Relaxed crystal structures

CeCo2GeC (Cmcm), relaxed in r2SCAN:
{"group": "Cmcm", "cell": {"a": 3.869, "b": 10.705, "c": 6.772}, "sites": [["Ce", "4c", 0, 0.4437, 0.25], ["Co", "8f", 0, 0.1601, 0.0545], ["Ge", "4c", 0, 0.723, 0.25], ["C", "4a", 0, 0, 0]]}

Co2AlGe2 (P3m1), relaxed in r2SCAN:
{"group": "P3m1", "cell": {"a": 3.938, "c": 4.882}, "sites": [["Co", "1a", 0, 0, 0], ["Co", "1b", "1/3", "2/3", 0.2945], ["Al", "1a", 0, 0, 0.508], ["Ge", "1b", "1/3", "2/3", 0.7879], ["Ge", "1c", "2/3", "1/3", 0.1751]]}

U2CoGe2 (C2/m), relaxed in r2SCAN:
{"group": "C2/m", "cell": {"a": 10.383, "b": 4.07, "c": 10.316, "beta": 117.26}, "sites": [["U", "4i", 0.0065, 0, 0.134], ["U", "4i", 0.134, 0, 0.607], ["Co", "4i", 0.3113, 0, 0.1728], ["Ge", "4i", 0.3121, 0, 0.9278], ["Ge", "4i", 0.4375, 0, 0.6373]]}

ScCo2GeC (Cmcm), relaxed in r2SCAN:
{"group": "Cmcm", "cell": {"a": 3.566, "b": 10.477, "c": 6.678}, "sites": [["Sc", "4c", 0, 0.4582, 0.25], ["Co", "8f", 0, 0.1596, 0.0545], ["Ge", "4c", 0, 0.734, 0.25], ["C", "4a", 0, 0, 0]]}

YCo2GeC (Cmcm), relaxed in r2SCAN:
{"group": "Cmcm", "cell": {"a": 3.754, "b": 10.573, "c": 6.798}, "sites": [["Y", "4c", 0, 0.4492, 0.25], ["Co", "8f", 0, 0.1603, 0.0564], ["Ge", "4c", 0, 0.729, 0.25], ["C", "4a", 0, 0, 0]]}
